Relaxed structures: Y3PdIn2Al3

Films of Y3PdIn2Al3 with (10-10) faces were cut to different thicknesses. Each has the bulk's composition, and bare surfaces. Indices refer to the conventional cell of the ordered crystal (P-62m). The in-plane lattice was held at the bulk's, and all atoms relaxed.

Y3PdIn2Al3 (P-62m), relaxed in PBEsol:
{"group": "P-62m", "cell": {"a": 7.117, "c": 4.38}, "sites": [["Al", "3f", 0, 0.7731, 0], ["In", "2c", "1/3", "2/3", 0], ["Pd", "1b", 0, 0, 0.5], ["Y", "3g", 0, 0.4062, 0.5]]}

The (10-10) surface of Y3PdIn2Al3 (P-62m), 6.2 Å film, relaxed in r2SCAN:
9
Lattice="7.168 0 0 0 4.4313 0 0 0 18.0008" pbc="T T F"
Y 2.249 0 6.58
In 7.118 2.216 6.687
Al 4.353 2.216 7.648
Pd 3.589 0 9
Y 6.479 0 9
Al 1.916 2.216 9
Al 4.353 2.216 10.353
In 7.118 2.216 11.314
Y 2.249 0 11.421

The (10-10) surface of Y3PdIn2Al3 (P-62m), 6.2 Å film, relaxed in PBEsol:
9
Lattice="7.1172 0 0 0 4.3799 0 0 0 18.0008" pbc="T T F"
Y 2.231 0 6.598
In 7.066 2.19 6.707
Al 4.331 2.19 7.646
Pd 3.56 0 9
Y 6.441 0 9
Al 1.888 2.19 9
Al 4.331 2.19 10.354
In 7.066 2.19 11.294
Y 2.231 0 11.403

The (10-10) surface of Y3PdIn2Al3 (P-62m), 12.3 Å film, relaxed in r2SCAN:
18
Lattice="7.168 0 0 0 4.4313 0 0 0 24.1643" pbc="T T F"
Y 2.296 0 6.619
In 7.161 2.216 6.631
Al 4.379 2.216 7.668
Y 6.49 0 8.863
Al 1.939 2.216 8.96
Pd 3.589 0 9.127
Al 4.364 2.216 10.416
In 7.132 2.216 11.006
Y 2.072 0 11.555
Y 5.656 0 12.609
In 3.548 2.216 13.158
Al 0.78 2.216 13.749
Pd 0.005 0 15.038
Al 5.523 2.216 15.204
Y 2.906 0 15.301
Al 0.795 2.216 16.497
Y 5.88 0 17.545
In 3.577 2.216 17.533

The (10-10) surface of Y3PdIn2Al3 (P-62m), 12.3 Å film, relaxed in PBEsol:
18
Lattice="7.1172 0 0 0 4.3799 0 0 0 24.1643" pbc="T T F"
Y 2.282 0 6.664
In 7.107 2.19 6.671
Al 4.354 2.19 7.684
Y 6.448 0 8.885
Al 1.917 2.19 8.981
Pd 3.565 0 9.15
Al 4.336 2.19 10.437
In 7.08 2.19 11.012
Y 2.056 0 11.563
Y 5.614 0 12.602
In 3.521 2.19 13.152
Al 0.778 2.19 13.727
Pd 0.007 0 15.014
Al 5.475 2.19 15.183
Y 2.89 0 15.279
Al 0.796 2.19 16.48
Y 5.84 0 17.5
In 3.548 2.19 17.494

The (10-10) surface of Y3PdIn2Al3 (P-62m), 18.5 Å film, relaxed in r2SCAN:
27
Lattice="7.168 0 0 0 4.4313 0 0 0 30.3278" pbc="T T F"
Y 2.319 0 6.579
In 0.005 2.216 6.605
Al 4.387 2.216 7.617
Y 6.506 0 8.84
Al 1.947 2.216 8.925
Pd 3.61 0 9.093
Al 4.386 2.216 10.372
In 7.149 2.216 10.992
Y 2.086 0 11.499
Y 5.688 0 12.61
In 3.559 2.216 13.107
Al 0.77 2.216 13.756
Y 2.872 0 15.164
Pd 7.127 0 15.164
Al 5.531 2.216 15.164
Al 0.77 2.216 16.572
In 3.559 2.216 17.221
Y 5.688 0 17.718
Y 2.086 0 18.829
In 7.149 2.216 19.335
Al 4.386 2.216 19.956
Pd 3.61 0 21.235
Al 1.947 2.216 21.403
Y 6.506 0 21.488
Al 4.387 2.216 22.711
Y 2.319 0 23.749
In 0.005 2.216 23.722

The (10-10) surface of Y3PdIn2Al3 (P-62m), 18.5 Å film, relaxed in PBEsol:
27
Lattice="7.1172 0 0 0 4.3799 0 0 0 30.3278" pbc="T T F"
Y 2.299 0 6.647
In 0.001 2.19 6.672
Al 4.363 2.19 7.661
Y 6.463 0 8.889
Al 1.925 2.19 8.972
Pd 3.583 0 9.136
Al 4.36 2.19 10.418
In 7.096 2.19 11.022
Y 2.069 0 11.529
Y 5.648 0 12.63
In 3.533 2.19 13.12
Al 0.77 2.19 13.757
Y 2.856 0 15.164
Pd 7.08 0 15.164
Al 5.482 2.19 15.164
Al 0.77 2.19 16.571
In 3.533 2.19 17.208
Y 5.648 0 17.698
Y 2.069 0 18.799
In 7.096 2.19 19.305
Al 4.36 2.19 19.909
Pd 3.583 0 21.192
Y 6.463 0 21.439
Al 1.925 2.19 21.356
Al 4.363 2.19 22.666
Y 2.299 0 23.68
In 0.001 2.19 23.656
